Relaxed surfaces of LiAlNi3O5 (Cm)

Miller indices refer to the conventional cell with roughly a = 9.6 Å, b = 2.9 Å, c = 7.1 Å, beta = 119.5°. A slab's termination, or an adsorbate's site, needn't be the most stable one. Unless it was free, the lattice is the bulk crystal's, which may come from another functional.

A (31-2) slab (10 Al, 10 Li, 30 Ni and 50 O atoms), relaxed in r2SCAN+U with the first 20 atoms held:
100
Lattice="6.4672 0 0 -0.0719 13.0545 0 0 0 22.5678" pbc="T T F"
O 4.015 1.243 11.236
O 1.202 2.459 11.25
Ni 3.273 3.157 11.25
Ni 0.635 4.46 11.238
Li 4.487 5.766 11.231
O -0.009 6.507 11.16
O 3.979 7.77 11.236
O 1.166 8.986 11.25
Ni 3.237 9.685 11.25
Ni 0.599 10.987 11.238
Li 4.451 12.293 11.231
O -0.045 13.034 11.16
Ni 2.049 0.538 11.275
Al 5.807 1.819 11.261
O 2.565 5.097 11.251
Ni 2.013 7.065 11.275
Al 5.771 8.346 11.261
O 2.529 11.624 11.251
O 5.254 3.655 11.407
O 5.218 10.182 11.407
O 5.315 3.963 7.018
O 5.279 10.49 7.018
Ni 1.947 0.622 7.128
O 3.847 1.226 7.086
Li 5.786 1.978 7.093
O 1.301 2.714 7.131
Ni 3.321 3.21 7.124
O 2.438 5.119 7.085
Ni 4.534 5.826 7.113
Ni 1.911 7.149 7.128
O 3.811 7.753 7.086
Li 5.75 8.505 7.093
O 1.265 9.242 7.131
Ni 3.285 9.737 7.124
O 2.402 11.646 7.085
Ni 4.498 12.353 7.113
Al 0.618 4.457 7.289
O 0.067 6.316 7.277
Al 0.582 10.985 7.289
O 0.031 12.843 7.277
O 4.625 5.849 9.146
O 4.589 12.376 9.146
O 1.851 0.532 9.187
Ni 3.92 1.239 9.155
Ni 1.297 2.535 9.18
O 3.236 3.187 9.174
Li 5.122 3.843 9.173
O 0.622 4.601 9.159
Ni 2.665 5.144 9.194
Al 6.415 6.444 9.197
O 1.815 7.06 9.187
Ni 3.884 7.767 9.155
Ni 1.262 9.062 9.18
O 3.2 9.714 9.174
Li 5.086 10.371 9.173
O 0.586 11.128 9.159
Ni 2.629 11.672 9.194
Al 6.379 12.971 9.197
O 5.899 1.738 9.342
O 5.863 8.265 9.342
O 5.846 1.901 13.227
O 5.81 8.429 13.227
O 1.95 0.493 13.33
Li 3.872 1.176 13.307
O 3.354 3.17 13.302
Al 5.156 3.73 13.318
O 0.569 4.389 13.319
Ni 2.608 5.081 13.31
Ni -0.007 6.387 13.307
O 1.914 7.02 13.33
Li 3.836 7.703 13.307
O 3.318 9.697 13.302
Al 5.12 10.257 13.318
O 0.533 10.916 13.319
Ni 2.573 11.609 13.31
Ni -0.043 12.914 13.307
Ni 1.395 2.462 13.363
O 4.601 5.57 13.37
Ni 1.359 8.989 13.363
O 4.565 12.097 13.37
O 5.205 3.856 15.241
Al 4.523 5.691 15.216
O 5.169 10.383 15.241
Al 4.487 12.219 15.216
Ni 2.044 0.534 15.378
O 4.029 0.915 15.449
Ni 5.821 1.772 15.36
O 1.267 2.423 15.412
Li 3.238 3.066 15.36
Ni 0.737 4.395 15.379
O 2.716 5.146 15.409
O 6.354 6.287 15.398
Ni 2.008 7.061 15.378
O 3.993 7.442 15.449
Ni 5.785 8.299 15.36
O 1.231 8.95 15.412
Li 3.202 9.594 15.36
Ni 0.701 10.922 15.379
O 2.68 11.673 15.409
O 6.318 12.814 15.398

A (010) slab (16 Al, 16 Li, 48 Ni and 80 O atoms), relaxed in r2SCAN+U:
160
Lattice="9.7559 0 0 -2.4756 12.3615 0 0 0 24.1802" pbc="T T F"
O 6.543 3.457 6.948
O 0.427 9.638 6.948
O 1.445 0.437 6.979
O 5.085 6.617 6.979
Li 4.791 0.192 7.131
Ni 7.688 1.055 7.057
O 3.971 1.985 7.06
Ni 0.575 2.32 7.103
Ni 3.184 3.721 7.109
O -0.199 4.139 7.148
Li 8.431 6.373 7.131
Ni 1.572 7.236 7.057
O 7.611 8.166 7.06
Ni 4.215 8.5 7.103
Ni 6.824 9.901 7.109
O 3.441 10.32 7.148
O 2.235 5.436 7.157
O 5.876 11.617 7.157
Al 5.798 5.031 7.334
Al -0.317 11.211 7.334
O 6.301 0.527 8.315
Ni 8.042 3.724 8.339
O 0.185 6.708 8.315
Ni 1.926 9.905 8.339
Ni 2.727 1.252 8.444
O 8.88 1.825 8.388
Ni 5.382 2.452 8.361
Al 0.922 4.913 8.365
Li 3.61 6.164 8.442
Ni 6.367 7.433 8.444
O 2.764 8.006 8.388
Ni -0.734 8.632 8.361
Al 4.562 11.094 8.365
Li 7.25 12.345 8.442
O 1.809 3.144 8.484
O 5.45 9.325 8.484
O 4.595 4.402 8.567
O 7.05 5.52 8.561
O -1.52 10.583 8.567
O 0.934 11.7 8.561
Li 4.867 0.047 9.925
O 1.426 0.534 9.939
Ni 7.554 1.208 9.885
O 4.032 1.895 9.932
Ni 0.482 2.384 9.927
O 6.654 3.209 9.898
O -0.247 4.34 9.928
O 2.081 5.446 9.907
Li 8.508 6.227 9.925
O 5.066 6.715 9.939
Ni 1.438 7.389 9.885
O 7.673 8.076 9.932
Ni 4.122 8.565 9.927
O 0.538 9.39 9.898
O 3.394 10.521 9.928
O 5.721 11.627 9.907
Ni 3.175 3.734 9.963
Al 5.824 4.995 10.024
Ni 6.815 9.914 9.963
Al -0.292 11.176 10.024
O 6.287 0.531 11.327
O 8.88 1.873 11.335
Ni 8.052 3.729 11.334
Al 0.923 4.977 11.314
O 0.171 6.712 11.327
O 2.765 8.054 11.335
Ni 1.936 9.91 11.334
Al 4.563 11.157 11.314
Li -0.007 0.046 11.374
Ni 2.701 1.228 11.382
Ni 5.365 2.394 11.358
O 1.776 3.183 11.37
O 4.634 4.372 11.397
O 6.993 5.46 11.416
Li 3.633 6.227 11.374
Ni 6.341 7.408 11.382
Ni -0.751 8.574 11.358
O 5.416 9.364 11.37
O -1.482 10.553 11.397
O 0.877 11.64 11.416
Li 4.871 0.046 12.806
Ni 7.579 1.228 12.798
O 4.002 1.873 12.845
Ni 0.487 2.394 12.823
O 6.654 3.183 12.81
Ni 3.174 3.729 12.846
O -0.244 4.372 12.783
O 2.115 5.46 12.765
Li -1.245 6.227 12.806
Ni 1.463 7.408 12.798
O 7.643 8.054 12.845
Ni 4.127 8.574 12.823
O 0.538 9.364 12.81
Ni 6.814 9.91 12.846
O 3.396 10.553 12.783
O 5.755 11.64 12.765
O 1.409 0.531 12.853
Al 5.801 4.977 12.866
O 5.049 6.712 12.853
Al -0.315 11.157 12.866
O 6.304 0.534 14.241
O 8.91 1.895 14.248
Ni 8.053 3.734 14.218
Al 0.946 4.995 14.156
O 0.188 6.715 14.241
O 2.795 8.076 14.248
Ni 1.937 9.914 14.218
Al 4.586 11.176 14.156
Li 9.745 0.047 14.255
Ni 2.676 1.208 14.295
Ni 5.36 2.384 14.254
O 1.776 3.209 14.282
O 4.631 4.34 14.252
O 6.959 5.446 14.274
Li 3.63 6.227 14.255
Ni 6.316 7.389 14.295
Ni -0.756 8.565 14.254
O 5.416 9.39 14.282
O -1.484 10.521 14.252
O 0.843 11.627 14.274
O -0.283 4.402 15.613
O 2.172 5.52 15.619
O 3.358 10.583 15.613
O 5.812 11.7 15.619
Ni 7.605 1.252 15.737
O 6.687 3.144 15.696
Li 8.488 6.164 15.738
Ni 1.489 7.433 15.737
O 0.572 9.325 15.696
Li 2.372 12.345 15.738
O 4.002 1.825 15.792
Ni 0.504 2.452 15.819
Ni 3.164 3.724 15.841
Al 5.8 4.913 15.815
O 7.642 8.006 15.792
Ni 4.144 8.632 15.819
Ni 6.804 9.905 15.841
Al -0.316 11.094 15.815
O 1.423 0.527 15.865
O 5.063 6.708 15.865
Al 0.92 5.031 16.847
Al 4.561 11.211 16.847
Li 9.669 0.192 17.049
O 4.679 4.139 17.032
O 7.113 5.436 17.023
Li 3.553 6.373 17.049
O -1.437 10.32 17.032
O 0.998 11.617 17.023
Ni 2.81 1.055 17.123
O 8.849 1.985 17.12
Ni 5.453 2.32 17.078
Ni 8.062 3.721 17.071
Ni 6.45 7.236 17.123
O 2.733 8.166 17.12
Ni -0.663 8.5 17.078
Ni 1.946 9.901 17.071
O 6.323 0.437 17.201
O 1.665 3.457 17.232
O 0.207 6.617 17.201
O 5.305 9.638 17.232

A (101) slab (12 Al, 12 Li, 36 Ni and 60 O atoms), relaxed in r2SCAN+U with the first 40 atoms held:
120
Lattice="2.8915 0 0 0 29.5064 0 0 0 24.5139" pbc="T T F"
O 0 2.939 11.117
O 0 17.692 11.117
Ni 1.446 1.447 11.216
O 0 5.891 11.205
Li 1.446 10.289 11.196
Al 1.446 13.282 11.191
Ni 1.446 16.2 11.216
O 0 20.644 11.205
Li 1.446 25.042 11.196
Al 1.446 28.035 11.191
Ni 1.446 4.45 11.309
Ni 1.446 7.364 11.259
O 0 12.016 11.252
O 0 14.613 11.257
Ni 1.446 19.203 11.309
Ni 1.446 22.117 11.259
O 0 26.769 11.252
O 0 29.367 11.257
O 0 8.82 11.353
O 0 23.573 11.353
O 1.446 1.461 13.249
Li 0 5.859 13.24
Al 0 8.853 13.235
O 1.446 13.263 13.161
O 1.446 16.215 13.249
Li 0 20.613 13.24
Al 0 23.606 13.235
O 1.446 28.016 13.161
Ni 0 2.935 13.302
O 1.446 7.586 13.295
O 1.446 10.184 13.301
Ni 0 11.771 13.26
Ni 0 17.688 13.302
O 1.446 22.34 13.295
O 1.446 24.937 13.301
Ni 0 26.524 13.26
Ni 0 0.02 13.353
O 1.446 4.39 13.397
Ni 0 14.774 13.353
O 1.446 19.144 13.397
Li 1.446 4.225 7.076
O 0 6.223 7.086
O 0 8.727 7.105
O 0 11.792 7.116
O 0 14.737 7.099
Li 1.446 18.978 7.076
O 0 20.976 7.086
O 0 23.48 7.105
O 0 26.545 7.116
O 0 29.49 7.099
Ni 1.446 1.435 7.179
Ni 1.446 10.39 7.15
Ni 1.446 13.339 7.214
Ni 1.446 16.188 7.179
Ni 1.446 25.144 7.15
Ni 1.446 28.092 7.214
O 0 2.891 7.284
Al 1.446 7.385 7.269
O 0 17.645 7.284
Al 1.446 22.138 7.269
Al 0 2.93 9.132
O 1.446 7.377 9.118
Li 0 14.714 9.134
Al 0 17.683 9.132
O 1.446 22.13 9.118
Li 0 29.468 9.134
O 1.446 1.682 9.22
O 1.446 4.305 9.203
Ni 0 5.84 9.158
O 1.446 10.302 9.158
Ni 0 11.815 9.204
O 1.446 16.436 9.22
O 1.446 19.058 9.203
Ni 0 20.594 9.158
O 1.446 25.055 9.158
Ni 0 26.568 9.204
Ni 0 8.908 9.283
O 1.446 13.254 9.307
Ni 0 23.661 9.283
O 1.446 28.007 9.307
O 0 8.807 15.204
O 0 23.56 15.204
Li 1.446 1.445 15.252
O 0 3.147 15.337
Al 1.446 4.416 15.279
O 0 5.743 15.342
Ni 1.446 7.352 15.314
O 0 11.813 15.306
Li 1.446 16.198 15.252
O 0 17.901 15.337
Al 1.446 19.17 15.279
O 0 20.496 15.342
Ni 1.446 22.106 15.314
O 0 26.566 15.306
O 0 -0.001 15.402
Ni 1.446 10.352 15.412
Ni 1.446 13.258 15.393
O 0 14.752 15.402
Ni 1.446 25.105 15.412
Ni 1.446 28.011 15.393
Al 0 0.023 17.226
O 1.446 4.381 17.24
Al 0 14.776 17.226
O 1.446 19.135 17.24
Ni 0 2.898 17.322
Ni 0 17.651 17.322
O 1.446 1.393 17.442
Ni 0 5.889 17.38
O 1.446 7.304 17.379
Ni 0 8.856 17.394
O 1.446 10.211 17.412
Li 0 11.611 17.439
O 1.446 16.146 17.442
Ni 0 20.642 17.38
O 1.446 22.057 17.379
Ni 0 23.609 17.394
O 1.446 24.964 17.412
Li 0 26.364 17.439
O 1.446 13.633 17.459
O 1.446 28.386 17.459

A (201) slab (8 Al, 8 Li, 24 Ni and 40 O atoms), relaxed in r2SCAN+U with the first 30 atoms held:
80
Lattice="5.783 0 0 -1.4457 10.5243 0 0 0 25.519" pbc="T T F"
O 1.446 2.222 10.757
O 4.337 2.222 10.757
Ni 0 0.829 11.139
Ni 2.891 0.829 11.139
O 0 9.834 11.244
O 2.891 9.834 11.244
Ni 1.446 8.389 11.631
Ni 4.337 8.389 11.631
O 0 6.841 11.98
O 2.891 6.841 11.98
Al 1.446 5.522 12.174
Al 4.337 5.522 12.174
O 0 4.292 12.479
O 2.891 4.292 12.479
Li 1.446 2.587 12.76
Li 4.337 2.587 12.76
O 0 1.176 13.199
O 2.891 1.176 13.199
Ni 0 10.254 13.389
Ni 2.891 10.254 13.389
O 1.446 8.798 13.622
O 4.337 8.798 13.622
Ni 0 7.405 14.004
Ni 2.891 7.405 14.004
O 1.446 5.886 14.109
O 4.337 5.886 14.109
Ni 0 4.441 14.496
Ni 2.891 4.441 14.496
O 1.446 2.893 14.844
O 4.337 2.893 14.844
Li 4.337 9.913 6.951
O -0.03 8.921 7.5
O 2.922 8.921 7.5
Ni 1.446 7.584 7.646
Ni 4.337 7.505 7.728
O 0.008 6.093 7.891
O 2.883 6.093 7.892
Ni 1.445 4.763 8.253
Ni 4.338 4.758 8.252
O -0.001 3.238 8.464
O 2.892 3.246 8.471
Ni 1.456 1.859 8.782
Ni 4.327 1.858 8.782
O 0 0.299 9.043
O 2.891 0.3 9.138
Al 0.019 9.453 9.234
Al 2.873 9.453 9.234
O 1.446 8.232 9.641
O 4.337 8.245 9.66
Li 0.012 6.528 9.839
Li 2.879 6.528 9.838
O 1.445 5.124 10.357
O 4.338 5.125 10.355
Ni 0 3.682 10.485
Ni 2.892 3.685 10.49
Al 0 1.565 15.007
Al 2.892 1.563 15.005
O 1.445 0.344 15.357
O 4.338 0.341 15.354
Li 1.458 9.191 15.538
Li 4.325 9.191 15.537
O 0 7.765 16.022
O 2.892 7.753 16.049
Ni 1.459 6.309 16.316
Ni 4.325 6.309 16.316
O 2.892 4.804 16.528
O 0 4.833 16.718
Ni 1.456 3.408 16.804
Ni 4.327 3.406 16.806
O -0.002 1.939 16.972
O 2.893 1.935 16.963
Ni 1.445 0.529 17.332
Ni 4.338 0.501 17.331
O 1.447 9.59 17.739
O 4.335 9.589 17.74
Al 2.892 8.164 17.818
Al 0 8.3 17.755
O 1.394 7.157 18.265
O 4.39 7.156 18.265
Li 0 5.875 18.501
